Relaxed structures from a DFT study of interstitial O in a stack of amorphous HfO2 between TaN(001) electrodes with 4.8 more O per nm²

They can include metastable forms and reference structures, such as a clean host or a free molecule. Learned potentials proposed many of the starting structures, and made any amorphous part.

A periodic cell (Hf57N65O127Ta65), relaxed in r2SCAN:
314
Lattice="11.2093 0 0 0 11.2093 0 -0.2153 0.2225 28.7962" pbc="T T T"
Ta 10.746 0.1 0.025
Ta 7.05 6.249 0.038
N 5.837 1.379 0.125
Ta 7.894 1.907 0.077
Ta 0.982 2.786 0.125
Ta 5.5 3.596 0.086
Ta 9.689 4.283 0.145
Ta 1.932 9.726 0.082
N 8.404 10.778 0.119
N 3.23 3.238 0.165
N 4.973 5.715 0.194
N 6.757 8.381 0.182
N 10.96 9.205 0.196
N 0.551 4.898 0.259
N 9.217 6.598 0.255
N 2.269 7.591 0.278
N 4.056 9.938 0.289
N 2.81 5.388 1.58
N 3.69 1.191 2.041
Ta 1.587 0.485 2.094
Ta 10.21 2.36 2.109
Ta 7.569 3.901 2.084
N 0.157 7.039 2.053
N 8.929 8.729 2.125
N 6.177 10.389 2.116
N 4.531 7.923 2.154
Ta 8.294 10.752 2.22
N 8.063 1.724 2.26
Ta 3.157 3.409 2.297
N 5.378 3.536 2.306
N 7.004 6.079 2.261
N 1.994 9.485 2.301
N 10.542 0.11 2.355
Ta 5.863 1.317 2.364
N 1.119 2.737 2.401
N 9.756 4.478 2.449
Ta 0.811 4.986 2.379
Ta 4.796 5.709 2.418
Ta 9.164 6.611 2.392
Ta 2.389 7.318 2.382
Ta 6.749 8.329 2.355
Ta 11.092 9.182 2.375
Ta 4.046 10.146 2.357
N 1.551 0.609 4.325
Ta 3.688 0.866 4.264
N 10.054 2.192 4.323
N 7.486 3.975 4.345
Ta 0.327 7.056 4.309
Ta 7.851 1.76 4.418
Ta 7.237 6.233 4.44
Ta 4.508 7.762 4.384
Ta 8.708 8.607 4.396
Ta 6.287 10.617 4.409
N 8.51 10.829 4.396
N 3.143 3.057 4.519
Ta 5.228 3.695 4.506
Ta 2.833 5.32 4.542
Ta 1.811 9.676 4.504
Ta 10.649 0.1 4.621
N 5.685 1.55 4.611
N 0.626 4.889 4.599
N 9.453 6.527 4.572
N 6.556 8.401 4.64
N 10.85 9.1 4.556
N 4.091 9.967 4.596
Ta 1 2.68 4.659
Ta 9.684 4.378 4.69
N 5.057 5.778 4.716
N 2.397 7.554 4.658
N 3.517 0.956 6.505
Ta 1.382 0.686 6.633
N 7.896 1.785 6.603
Ta 10.1 2.419 6.619
Ta 7.739 3.996 6.596
N 4.435 7.923 6.633
N 8.786 8.747 6.643
N 6.279 10.592 6.578
Ta 8.448 10.804 6.604
Ta 3.36 3.114 6.742
N 5.554 3.672 6.668
Ta 0.613 4.751 6.734
N 7.139 6.187 6.666
Ta 9.297 6.751 6.728
N 0.234 7.037 6.657
Ta 10.996 9.284 6.713
N 1.969 9.756 6.671
Ta 5.623 1.483 6.815
N 2.763 5.343 6.761
N 10.473 0.241 6.941
Ta 2.31 7.593 6.897
Ta 6.547 8.376 6.876
Ta 4.165 10.112 6.852
N 1.109 2.757 6.97
Ta 4.966 5.774 7
N 9.765 4.6 7.053
N 10.127 2.332 8.748
N 8.379 10.838 8.721
N 1.561 0.53 8.764
Ta 3.778 0.969 8.841
Ta 8.049 2.11 8.763
N 7.61 4.11 8.792
Ta 6.299 10.345 8.812
N 3.094 3.055 8.874
Ta 5.261 3.645 8.911
N 0.663 5.062 8.867
Ta 7.176 6.166 8.902
N 9.286 6.8 8.857
Ta 1.98 9.536 8.916
N 5.964 1.458 8.983
Ta 2.85 5.219 9.009
Ta 0.382 7.247 8.976
Ta 4.587 7.844 8.959
N 10.901 9.222 8.956
N 2.53 7.361 9.069
N 6.866 8.297 9.076
N 4.109 9.977 9.085
Ta 10.373 11.174 9.157
Ta 9.88 4.484 9.344
N 4.989 5.743 9.306
Ta 0.914 2.422 9.48
Ta 8.791 8.725 9.691
O 11.099 0.944 10.678
O 7.976 2.218 10.762
O 10.97 3.511 10.844
O 6.22 10.536 10.805
O 4.049 0.824 10.929
O 5.158 3.47 10.877
O 2.651 4.934 10.945
O 7.19 5.883 10.885
O 9.435 10.276 10.898
O 0.668 7.156 11.017
O 2.207 9.633 10.971
O 9.757 5.452 11.056
O 4.688 7.888 11.084
O 1.885 2.221 11.171
Hf 6.058 1.342 11.314
O 8.493 8.089 11.459
Hf 5.296 5.953 11.566
Hf 4.254 9.956 11.599
Hf 0.688 5.227 11.932
Hf 3.44 3.097 12.252
Hf 0.839 0.909 12.488
Hf 8.639 6.26 12.529
Hf 1.349 8.507 12.511
Hf 8.848 2.59 12.571
O 0.216 10.206 12.696
Hf 9.36 9.593 12.814
O 7.542 1.09 12.852
O 5.222 2.342 13.013
O 7.899 4.311 12.986
O 4.339 4.902 13.025
O 6.523 6.637 13.082
O 5.269 10.92 13.056
O 1.853 4.054 13.236
O 10.352 7.886 13.182
O 1.632 6.572 13.342
O 3.199 9.158 13.269
O 2.599 1.333 13.382
O 10.581 1.906 13.355
O 10.518 5.341 13.481
O 7.734 8.963 14.114
Hf 6.005 1.033 14.281
O 9.451 10.826 14.433
Hf 3.008 5.225 14.555
O 4.283 6.977 14.648
O 8.537 2.607 14.703
O 8.482 6.265 14.794
Hf 6.322 7.579 14.815
O 1.208 8.597 14.801
Hf -0.107 6.757 14.851
Hf 7.462 4.333 15.013
O 0.685 0.447 15.141
O 3.361 3.212 15.136
Hf 3.295 8.561 15.339
Hf 2.56 1.209 15.393
Hf 9.999 1.419 15.462
O 4.484 0.69 15.605
O 5.203 9.236 15.674
O 7.098 0.176 15.764
O 1.661 6.22 15.846
O 6.143 3.047 15.862
O 10.058 8.36 15.86
Hf 8.371 9.79 15.918
O 6.333 5.896 16.065
Hf 0.402 9.831 16.161
O -0.079 2.878 16.252
O 2.548 10.316 16.46
O 7.395 8.102 16.635
O 3.773 5.155 16.749
O 10.554 5.758 16.727
O 8.428 4.352 16.842
O 9.922 10.848 16.844
Hf 8.641 6.502 16.896
Hf 4.355 3.24 16.951
Hf 5.529 10.767 17.058
O 2.699 2.02 17.244
O 3.541 7.678 17.24
O 9.006 1.825 17.472
Hf 10.408 3.921 17.695
O 5.461 1.593 17.835
Hf 2.146 6.225 17.846
Hf 5.287 6.413 17.847
O 0.879 8.88 17.881
O 7.271 10.209 17.916
O 0.834 0.496 18.126
Hf 7.271 2.769 18.065
O 1.285 4.348 18.391
O 5.769 4.283 18.367
O 9.469 7.638 18.364
O 7.375 6.319 18.636
Hf 2.328 10.301 18.707
Hf 10.097 0.45 18.766
O 4.482 10.618 18.798
Hf 1.726 2.313 18.984
O 5.653 8.106 19.079
Hf 7.69 8.549 19.087
O 10.904 2.447 19.154
O 3.688 3.1 19.217
O 3.783 5.933 19.155
O 8.563 3.734 19.315
O 1.019 6.795 19.5
O 9.387 9.875 19.485
Hf 10.912 8.409 19.583
Hf 4.752 1.342 19.811
O 6.842 1.662 19.788
O 2.716 0.814 19.963
O 2.934 8.992 20.124
O 0.736 10.126 20.089
O 10.359 5.024 20.297
O 9.219 1.201 20.44
Hf 4.563 4.515 20.381
Hf 8.262 5.446 20.39
O 8.537 7.416 20.738
Hf 4.858 9.102 20.752
Hf 10.076 2.963 21.012
O 7.091 9.486 20.955
Hf 1.129 5.418 21.054
O 6.391 4.941 21.198
Hf 7.54 0.388 21.298
O 1.039 3.221 21.254
O 5.374 11.296 21.308
O 4.912 2.742 21.496
O 3.119 5.032 21.63
O 10.919 8.446 21.72
O 4.828 7.44 21.785
Hf 1.721 9.558 21.861
O 8.628 4.196 22.107
O 1.932 7.235 22.102
O 3.633 9.966 22.333
Hf 8.678 8.643 22.368
O 8.989 10.654 22.438
O 0.895 11.265 22.589
O 7.257 1.735 22.699
O 10.441 1.955 22.688
Hf 6.346 3.556 22.831
O 0.142 5.391 22.759
Hf 3.751 6.471 23.118
Hf 4.504 0.341 23.239
O 9.377 6.916 23.181
Hf 1.123 2.367 23.323
Hf 0.344 7.396 23.503
O 2.883 1.386 23.847
O 4.879 4.809 23.794
Hf 10.46 11.138 23.759
Hf 9.452 4.926 23.854
O 6.299 10.874 23.905
O 7.46 8.465 24.004
O 1.54 9.051 23.996
O 10.11 9.081 24.217
O 5.319 2.194 24.345
O 2.14 3.876 24.285
O 7.614 3.532 24.534
O 4.578 7.922 24.496
O 2.157 6.651 24.61
O 10.777 3.588 24.655
O 9.111 1.054 24.795
O 3.886 10.403 24.894
O 0.583 1.137 25.002
Hf 7.158 1.349 24.994
O 8.116 5.872 25.028
O 10.709 6.294 25.085
Hf 6.062 9.33 25.233
Hf 8.984 7.688 25.318
Hf 3.93 3.532 25.352
Hf 2.898 8.454 25.491
Hf 0.994 4.932 25.667
Hf 2.483 0.428 25.781
Hf 10.098 2.268 26.297
Hf 7.388 4.511 26.399
O 6.504 11.137 26.398
O 2.982 2.197 26.512
O 7.805 8.922 26.537
O 2.878 4.845 26.57
O 7.828 2.272 26.774
O 5.399 3.829 26.787
O 1.961 9.872 26.794
O 0.598 3.305 26.934
O 9.396 4.363 26.862
O 10.328 0.357 26.957
O 6.741 6.387 26.98
O 5.011 9.123 27.004
O 0.993 6.512 27.11
O 3.487 7.266 27.097
O 10.005 8.007 27.082
O 4.171 0.388 27.173
Ta 5.694 10.754 28.175
Ta 2.588 5.849 28.285
Ta 8.578 8.945 28.359
N 1.376 0.929 28.569
N 7.356 4.324 28.648
Ta -0.07 7.293 28.6
Ta 3.369 1.436 28.665
N 9.831 2.391 28.657
Ta 4.387 8.123 28.657

A periodic cell (Hf57N65O127Ta65), relaxed in r2SCAN:
314
Lattice="11.2093 0 0 0 11.2093 0 -0.2153 0.2225 28.7962" pbc="T T T"
Ta 10.747 0.159 0.035
N 1.568 0.54 0.02
N 5.788 1.294 0.049
Ta 3.614 1.141 0.076
Ta 7.851 1.877 0.091
Ta 5.503 3.569 0.114
Ta 7.153 6.249 0.053
N 8.246 10.781 0.09
Ta 0.992 2.751 0.152
N 3.222 3.241 0.187
Ta 9.721 4.246 0.164
N 5.033 5.716 0.19
N 6.734 8.343 0.185
N 10.931 9.237 0.204
N 4.092 10.1 0.168
N 0.502 4.83 0.336
N 9.261 6.555 0.291
N 2.384 7.464 0.304
N 2.816 5.389 1.601
N 0.196 7.059 2.015
N 1.974 9.497 2.028
N 3.673 1.235 2.145
Ta 10.227 2.316 2.113
Ta 7.526 3.885 2.09
N 4.541 7.958 2.112
N 8.923 8.759 2.107
N 6.144 10.371 2.072
N 10.555 0.106 2.344
Ta 1.616 0.445 2.274
Ta 5.853 1.298 2.325
N 8.049 1.743 2.299
Ta 3.136 3.446 2.34
N 5.349 3.546 2.341
N 7.036 6.068 2.275
Ta 4.002 10.173 2.256
Ta 8.252 10.782 2.259
N 1.109 2.746 2.428
N 9.724 4.454 2.439
Ta 0.8 5.007 2.399
Ta 4.806 5.734 2.405
Ta 9.214 6.639 2.397
Ta 2.401 7.343 2.388
Ta 6.75 8.309 2.364
Ta 11.092 9.165 2.372
Ta 3.669 0.881 4.273
N 10.054 2.203 4.326
Ta 0.311 7.084 4.322
N 1.544 0.631 4.444
N 7.467 3.98 4.351
Ta 4.492 7.78 4.36
Ta 8.741 8.613 4.397
Ta 1.846 9.671 4.375
Ta 6.305 10.611 4.368
N 8.522 10.828 4.402
Ta 7.888 1.761 4.481
N 3.125 3.054 4.527
Ta 5.206 3.708 4.536
Ta 7.251 6.248 4.452
N 4.106 9.987 4.549
N 5.698 1.554 4.571
N 0.617 4.918 4.6
Ta 2.837 5.336 4.56
N 9.457 6.527 4.584
N 6.563 8.408 4.627
N 10.885 9.145 4.587
Ta 10.639 0.116 4.658
Ta 0.971 2.707 4.684
Ta 9.669 4.384 4.678
N 5.068 5.801 4.703
N 2.386 7.546 4.689
N 3.517 0.952 6.506
N 7.896 1.793 6.629
Ta 10.102 2.417 6.63
Ta 7.744 4.007 6.587
N 4.442 7.918 6.622
N 8.801 8.746 6.642
N 1.966 9.74 6.586
N 6.253 10.589 6.557
Ta 8.428 10.79 6.607
Ta 1.368 0.652 6.663
Ta 3.361 3.115 6.729
N 5.563 3.671 6.683
Ta 0.625 4.743 6.732
N 7.137 6.186 6.669
Ta 9.29 6.748 6.734
N 0.239 7.042 6.667
Ta 5.631 1.49 6.803
N 2.758 5.348 6.773
Ta 11.018 9.284 6.768
N 10.446 0.246 6.95
Ta 2.315 7.62 6.906
Ta 6.554 8.381 6.863
Ta 4.138 10.099 6.855
N 1.109 2.732 6.995
N 9.775 4.601 7.046
Ta 4.962 5.763 6.988
N 8.369 10.825 8.726
N 1.583 0.525 8.781
Ta 3.781 0.96 8.836
Ta 8.036 2.115 8.763
N 10.111 2.343 8.755
N 7.616 4.114 8.789
Ta 6.297 10.34 8.806
N 3.119 3.055 8.865
Ta 5.271 3.651 8.909
N 0.665 5.041 8.886
Ta 7.165 6.169 8.902
N 9.283 6.797 8.858
Ta 1.977 9.552 8.914
N 5.956 1.454 8.978
Ta 2.847 5.216 9.011
Ta 0.384 7.251 8.983
Ta 4.587 7.849 8.958
N 10.892 9.207 9.003
N 2.528 7.358 9.071
N 6.859 8.296 9.072
N 4.114 9.973 9.093
Ta 10.365 11.156 9.136
Ta 9.876 4.495 9.346
N 4.983 5.747 9.294
Ta 0.892 2.427 9.473
Ta 8.783 8.73 9.699
O 11.097 0.937 10.658
O 7.965 2.212 10.758
O 6.219 10.535 10.802
O 4.042 0.824 10.924
O 5.164 3.489 10.878
O 10.941 3.503 10.857
O 7.181 5.883 10.883
O 9.405 10.282 10.907
O 2.663 4.934 10.951
O 0.678 7.149 11.025
O 2.217 9.63 10.977
O 9.757 5.464 11.057
O 4.688 7.88 11.081
O 1.875 2.231 11.161
Hf 6.05 1.337 11.319
O 8.477 8.087 11.464
Hf 5.288 5.939 11.566
Hf 4.257 9.948 11.603
Hf 0.682 5.224 11.933
Hf 3.428 3.102 12.241
Hf 0.842 0.894 12.459
Hf 8.632 6.262 12.531
Hf 1.356 8.507 12.512
Hf 8.855 2.6 12.551
O 0.208 10.194 12.68
Hf 9.354 9.583 12.805
O 7.531 1.118 12.858
O 5.199 2.344 13.007
O 7.894 4.313 12.974
O 4.333 4.898 13.037
O 5.272 10.933 13.049
O 6.509 6.627 13.085
O 1.849 4.055 13.238
O 10.344 7.875 13.18
O 10.58 1.879 13.335
O 3.208 9.146 13.277
O 2.585 1.336 13.379
O 1.627 6.568 13.352
O 10.515 5.337 13.483
O 7.728 8.948 14.117
Hf 5.995 1.051 14.282
O 9.424 10.828 14.409
Hf 3.003 5.222 14.559
O 8.555 2.624 14.691
O 4.283 6.962 14.656
O 8.46 6.266 14.79
Hf -0.098 6.763 14.842
Hf 6.319 7.564 14.822
O 1.201 8.611 14.795
Hf 7.461 4.333 15.002
O 0.685 0.412 15.142
O 3.341 3.211 15.148
Hf 2.545 1.206 15.388
Hf 9.999 1.394 15.416
Hf 3.283 8.534 15.352
O 4.47 0.684 15.597
O 5.198 9.22 15.673
O 7.089 0.171 15.755
O 6.132 3.049 15.839
O 1.685 6.272 15.855
O 10.057 8.358 15.862
Hf 8.363 9.786 15.905
O 6.332 5.893 16.081
O -0.037 2.849 16.18
Hf 0.409 9.812 16.188
O 2.549 10.293 16.479
O 10.559 5.745 16.679
O 7.405 8.101 16.652
O 8.43 4.352 16.833
O 3.769 5.15 16.766
O 9.917 10.851 16.815
Hf 4.35 3.235 16.948
Hf 8.649 6.496 16.896
Hf 5.52 10.758 17.041
O 2.704 1.998 17.252
O 3.567 7.67 17.265
O 9.022 1.853 17.438
Hf 10.441 3.891 17.602
O 5.47 1.596 17.82
Hf 2.151 6.23 17.863
Hf 5.292 6.396 17.865
O 0.89 8.844 17.902
O 7.266 10.215 17.918
Hf 7.275 2.791 18.066
O 0.826 0.462 18.153
O 1.274 4.341 18.324
O 5.775 4.274 18.366
O 9.489 7.609 18.372
O 7.383 6.312 18.64
Hf 10.08 0.469 18.719
Hf 2.341 10.269 18.726
O 4.479 10.621 18.779
Hf 1.731 2.307 18.981
O 10.907 2.463 19.117
O 5.672 8.087 19.103
Hf 7.705 8.546 19.069
O 3.686 3.102 19.227
O 3.781 5.918 19.18
O 8.575 3.752 19.325
O 1.032 6.784 19.541
O 9.414 9.88 19.451
Hf 10.908 8.398 19.626
Hf 4.76 1.334 19.78
O 6.85 1.679 19.773
O 2.723 0.81 19.96
O 2.978 8.958 20.137
O 0.79 10.063 20.127
O 9.224 1.205 20.4
Hf 4.534 4.509 20.426
O 10.348 5.058 20.401
Hf 8.251 5.462 20.399
O 8.559 7.427 20.732
Hf 4.883 9.075 20.775
O 7.119 9.472 20.95
Hf 10.056 2.988 20.96
Hf 1.13 5.453 21.114
O 1.047 3.245 21.208
O 6.369 4.953 21.206
O 5.423 11.265 21.246
Hf 7.573 0.377 21.258
O 4.924 2.718 21.51
O 3.109 5.048 21.688
O 10.921 8.422 21.76
O 4.837 7.441 21.856
Hf 1.764 9.527 21.89
O 8.578 4.18 22.116
O 1.945 7.279 22.186
O 3.667 9.993 22.332
Hf 8.641 8.626 22.388
O 9.008 10.636 22.41
O 10.419 1.99 22.637
O 0.864 11.244 22.572
O 7.252 1.719 22.657
Hf 6.389 3.546 22.824
O 0.188 5.388 22.844
Hf 4.624 0.403 23.154
Hf 1.117 2.351 23.191
Hf 3.744 6.513 23.206
O 9.355 6.895 23.183
O 2.907 1.379 23.59
Hf 0.308 7.422 23.592
Hf 9.465 4.907 23.843
Hf 10.448 11.082 23.753
O 4.88 4.794 23.86
O 6.398 10.889 23.916
O 7.356 8.419 23.975
O 1.517 9.1 24.08
O 10.035 9.053 24.244
O 5.343 2.172 24.319
O 2.18 3.718 24.319
O 7.622 3.451 24.555
O 4.46 7.953 24.565
O 10.764 3.564 24.669
O 2.09 6.627 24.675
O 9.124 1.016 24.801
O 4.031 10.551 24.847
O 0.582 1.155 24.918
O 8.05 5.788 24.948
Hf 7.175 1.34 25.015
O 10.663 6.271 25.122
Hf 5.959 9.359 25.219
Hf 8.828 7.636 25.319
Hf 4.023 3.518 25.361
Hf 2.48 0.549 25.478
Hf 1.009 4.863 25.617
Hf 2.767 8.473 25.658
Hf 10.112 2.266 26.289
Hf 7.422 4.477 26.415
O 7.736 9.007 26.493
O 6.292 11.222 26.471
O 3.408 1.817 26.623
O 2.921 4.686 26.558
O 2.371 10.296 26.741
O 7.855 2.232 26.794
O 5.453 3.829 26.787
O 0.676 3.162 26.939
O 9.431 4.33 26.869
O 10.383 0.356 26.966
O 6.91 6.405 26.975
O 4.999 9.133 27.032
O 3.531 7.148 27.086
O 9.812 7.907 27.075
O 0.999 8.53 27.075
O 1.024 6.144 27.173
Ta 2.656 5.718 28.291
Ta 5.972 10.615 28.281
Ta 8.58 8.878 28.359
Ta 0.032 7.352 28.466
Ta 1.687 9.69 28.517
N 9.819 2.38 28.663
N 7.364 4.306 28.664
Ta 4.335 8.111 28.66

A periodic cell (Hf57N65O127Ta65), relaxed in r2SCAN:
314
Lattice="11.2093 0 0 0 11.2093 0 -0.2153 0.2225 28.7962" pbc="T T T"
N 5.806 1.42 0.042
Ta 10.95 0.249 0.053
Ta 3.749 1.265 0.095
Ta 7.825 1.884 0.05
Ta 1.039 2.824 0.079
Ta 5.537 3.649 0.081
Ta 9.792 4.254 0.052
N 5.157 5.803 0.138
Ta 7.281 6.417 0.098
N 7.795 10.852 0.082
N 3.274 3.287 0.171
N 0.629 4.916 0.205
N 2.337 7.656 0.208
N 6.779 8.393 0.191
N 11.105 9.206 0.214
N 4.114 10.183 0.182
N 9.392 6.45 0.272
N 1.734 0.776 0.409
N 2.891 5.47 1.523
Ta 10.228 2.344 1.981
Ta 7.637 3.892 2.045
Ta 8.554 10.957 1.953
N 0.26 7.073 2.072
N 4.597 8.012 2.085
N 2.041 9.558 2.124
N 3.704 1.292 2.22
N 7.101 6.043 2.224
N 10.708 0.187 2.282
N 8.064 1.785 2.329
Ta 3.222 3.508 2.313
N 5.428 3.632 2.268
Ta 4.887 5.788 2.345
Ta 9.244 6.727 2.342
Ta 6.876 8.312 2.332
N 8.982 8.882 2.252
Ta 4.099 10.245 2.334
Ta 5.85 1.404 2.356
N 1.165 2.817 2.383
N 9.802 4.527 2.353
Ta 0.912 5.032 2.367
Ta 2.473 7.379 2.364
Ta 11.121 9.178 2.418
N 6.318 10.458 2.368
Ta 1.717 0.486 2.458
N 10.21 2.374 4.036
N 7.596 4.043 4.324
Ta 4.723 7.817 4.324
N 8.463 10.948 4.332
Ta 3.873 0.992 4.383
Ta 7.165 6.304 4.356
Ta 0.289 7.221 4.359
Ta 1.916 9.646 4.44
N 3.225 3.128 4.523
Ta 5.405 3.531 4.463
N 0.693 5.025 4.518
Ta 2.921 5.371 4.469
N 9.373 6.536 4.519
Ta 8.97 8.751 4.506
Ta 6.239 10.614 4.485
Ta 10.598 0.324 4.623
N 1.63 0.664 4.559
N 6.047 1.498 4.599
Ta 8.223 1.925 4.631
Ta 1.019 2.798 4.649
Ta 9.789 4.394 4.644
N 2.52 7.536 4.568
N 6.799 8.473 4.635
N 4.146 9.956 4.58
N 5.078 5.692 4.697
N 10.999 9.374 4.713
N 3.587 0.947 6.565
N 5.63 3.694 6.636
Ta 7.814 3.999 6.58
N 7.26 6.209 6.618
N 0.33 6.95 6.638
N 4.519 7.909 6.606
Ta 8.554 10.861 6.612
Ta 1.427 0.723 6.675
N 7.959 1.808 6.74
Ta 10.211 2.342 6.708
Ta 3.446 3.117 6.747
Ta 0.664 4.726 6.663
N 2.865 5.329 6.742
Ta 9.406 6.807 6.722
Ta 2.37 7.556 6.738
N 2.067 9.724 6.689
N 6.386 10.601 6.656
N 8.9 8.822 6.752
Ta 4.237 10.088 6.828
Ta 5.724 1.503 6.853
Ta 6.651 8.384 6.873
N 10.615 0.093 6.979
N 1.196 2.737 7.023
N 9.824 4.583 7.005
Ta 5.086 5.793 6.953
Ta -0.043 9.131 6.962
N 1.628 0.545 8.814
Ta 3.83 0.953 8.841
Ta 8.063 2.131 8.829
N 10.134 2.331 8.787
N 7.668 4.119 8.794
Ta 6.346 10.329 8.84
N 8.444 10.853 8.755
N 3.179 3.061 8.88
Ta 5.333 3.68 8.9
N 0.742 4.948 8.858
Ta 7.167 6.172 8.882
N 9.322 6.753 8.856
Ta 0.375 7.229 8.938
N 2.529 7.418 8.866
Ta 4.681 7.898 8.922
N 5.99 1.471 9.019
Ta 2.879 5.172 9.016
Ta 1.942 9.617 8.955
N 6.918 8.294 9.087
N 4.125 9.991 9.054
N 10.925 9.196 9.162
Ta 10.443 11.142 9.198
Ta 9.917 4.526 9.339
N 4.962 5.777 9.254
Ta 0.939 2.497 9.492
Ta 8.833 8.738 9.723
O 11.119 0.978 10.694
O 7.974 2.215 10.813
O 6.232 10.523 10.831
O 4.061 0.809 10.942
O 5.17 3.541 10.892
O 11.005 3.548 10.855
O 2.72 4.996 10.944
O 7.162 5.871 10.88
O 0.718 7.136 11.009
O 2.22 9.619 10.973
O 9.396 10.298 10.961
O 9.752 5.46 11.063
O 4.687 7.882 11.057
O 1.911 2.255 11.172
Hf 6.06 1.32 11.328
Hf 5.26 5.908 11.544
O 8.504 8.072 11.473
Hf 4.257 9.923 11.608
Hf 0.677 5.243 11.955
Hf 3.458 3.097 12.272
Hf 0.828 0.93 12.493
Hf 8.592 6.235 12.525
Hf 1.324 8.497 12.518
Hf 8.823 2.563 12.625
O 0.224 10.224 12.706
Hf 9.35 9.586 12.844
O 7.526 1.053 12.883
O 5.228 2.32 13.02
O 7.874 4.292 13.007
O 4.34 4.889 13.063
O 6.481 6.621 13.077
O 5.252 10.877 13.082
O 1.853 4.053 13.225
O 10.378 7.896 13.191
O 3.18 9.134 13.276
O 2.591 1.321 13.386
O 10.568 1.906 13.391
O 1.621 6.57 13.369
O 10.497 5.345 13.488
O 7.71 8.945 14.126
Hf 5.977 0.991 14.298
O 9.429 10.813 14.461
Hf 2.984 5.216 14.572
O 8.5 2.587 14.737
O 4.25 6.962 14.676
O 8.437 6.248 14.801
Hf 6.293 7.555 14.814
O 1.183 8.586 14.834
Hf 11.073 6.75 14.871
Hf 7.416 4.315 15.033
O 3.34 3.188 15.136
O 0.655 0.44 15.183
Hf 3.266 8.557 15.347
Hf 2.537 1.18 15.391
Hf 9.969 1.404 15.502
O 4.451 0.657 15.616
O 5.174 9.213 15.695
O 7.058 0.153 15.792
O 6.111 3.025 15.91
O 1.606 6.171 15.862
O 10.022 8.34 15.878
Hf 8.328 9.77 15.934
O 6.289 5.874 16.072
Hf 0.367 9.818 16.191
O 11.072 2.864 16.319
O 2.514 10.295 16.492
O 7.356 8.081 16.646
O 3.723 5.132 16.757
O 10.508 5.74 16.758
O 8.378 4.333 16.863
Hf 8.593 6.48 16.91
O 9.875 10.823 16.864
Hf 4.3 3.217 16.965
Hf 5.477 10.739 17.089
O 2.628 2.007 17.231
O 3.472 7.657 17.247
O 8.936 1.785 17.495
Hf 10.341 3.919 17.753
Hf 5.222 6.403 17.841
O 5.384 1.562 17.852
Hf 2.079 6.209 17.865
O 0.822 8.853 17.912
O 7.216 10.184 17.939
O 0.77 0.452 18.141
Hf 7.205 2.727 18.067
O 1.224 4.328 18.445
O 5.702 4.259 18.394
O 9.41 7.597 18.394
O 7.308 6.294 18.646
Hf 2.267 10.269 18.738
Hf 10.025 0.416 18.784
O 4.419 10.583 18.829
Hf 1.658 2.277 18.963
O 5.583 8.085 19.07
Hf 7.623 8.516 19.103
O 10.839 2.406 19.184
O 3.615 3.068 19.214
O 3.722 5.918 19.152
O 8.486 3.696 19.329
O 0.952 6.768 19.526
O 9.325 9.837 19.493
Hf 10.842 8.383 19.613
Hf 4.675 1.313 19.838
O 6.762 1.615 19.795
O 2.638 0.794 19.972
O 2.861 8.951 20.147
O 0.676 10.093 20.133
Hf 4.517 4.488 20.349
O 10.285 4.982 20.291
O 9.124 1.149 20.446
Hf 8.188 5.416 20.4
O 8.454 7.383 20.76
Hf 4.787 9.057 20.765
Hf 9.977 2.901 21.028
O 6.985 9.446 20.957
Hf 1.034 5.378 21.067
O 6.323 4.92 21.228
Hf 7.429 0.348 21.313
O 0.921 3.182 21.329
O 5.264 11.275 21.351
O 4.853 2.735 21.483
O 3.033 4.975 21.596
O 4.744 7.348 21.733
O 10.845 8.404 21.75
Hf 1.648 9.478 21.89
O 8.566 4.149 22.105
O 1.851 7.21 22.14
Hf 8.557 8.573 22.425
O 3.559 9.884 22.377
O 8.874 10.59 22.428
O 7.206 1.719 22.698
O 10.321 1.858 22.691
O 0.837 11.2 22.663
Hf 6.266 3.521 22.842
O 0.063 5.372 22.782
Hf 3.676 6.363 23.057
O 9.289 6.852 23.191
Hf 4.388 0.275 23.317
Hf 1.002 2.284 23.329
Hf 0.201 7.367 23.551
Hf 10.323 11.049 23.74
O 4.747 4.68 23.843
Hf 9.381 4.87 23.85
O 6.255 10.856 23.878
O 2.766 1.332 23.975
O 7.301 8.337 23.99
O 1.435 8.991 24.081
O 9.951 9.012 24.231
O 5.231 2.122 24.314
O 2.083 3.755 24.315
O 4.554 7.818 24.415
O 7.54 3.423 24.549
O 10.742 3.514 24.622
O 2.081 6.501 24.573
O 7.888 5.749 24.838
O 9.042 0.957 24.869
O 3.851 10.345 24.941
O 0.384 1.073 25.028
Hf 7.089 1.343 24.987
O 10.572 6.231 25.125
Hf 5.967 9.331 25.197
Hf 3.853 3.369 25.362
Hf 8.727 7.554 25.419
Hf 2.9 8.241 25.412
Hf 0.947 4.886 25.64
Hf 2.179 0.235 25.787
Hf 10.038 2.272 26.284
O 7.784 9.211 26.348
Hf 7.351 4.508 26.402
O 6.112 11.267 26.376
O 2.811 4.683 26.566
O 3.271 1.621 26.75
O 5.373 3.872 26.727
O 9.422 4.304 26.713
O 7.762 2.269 26.764
O 2.363 9.567 26.797
O 0.664 3.182 26.866
O 7.32 6.58 26.954
O 3.555 7.119 27.025
O 5.074 9.019 27.009
O 0.991 6.539 27.063
O 9.952 8.071 27.065
O 9.589 11.143 27.202
O 0.797 11.134 27.269
Ta 8.916 9.64 28.024
Ta 2.592 5.849 28.238
Ta 5.815 10.612 28.163
N 9.883 2.341 28.485
N 7.428 4.388 28.63
Ta -0.12 7.306 28.553
Ta 1.816 9.924 28.642
Ta 4.355 8.07 28.658
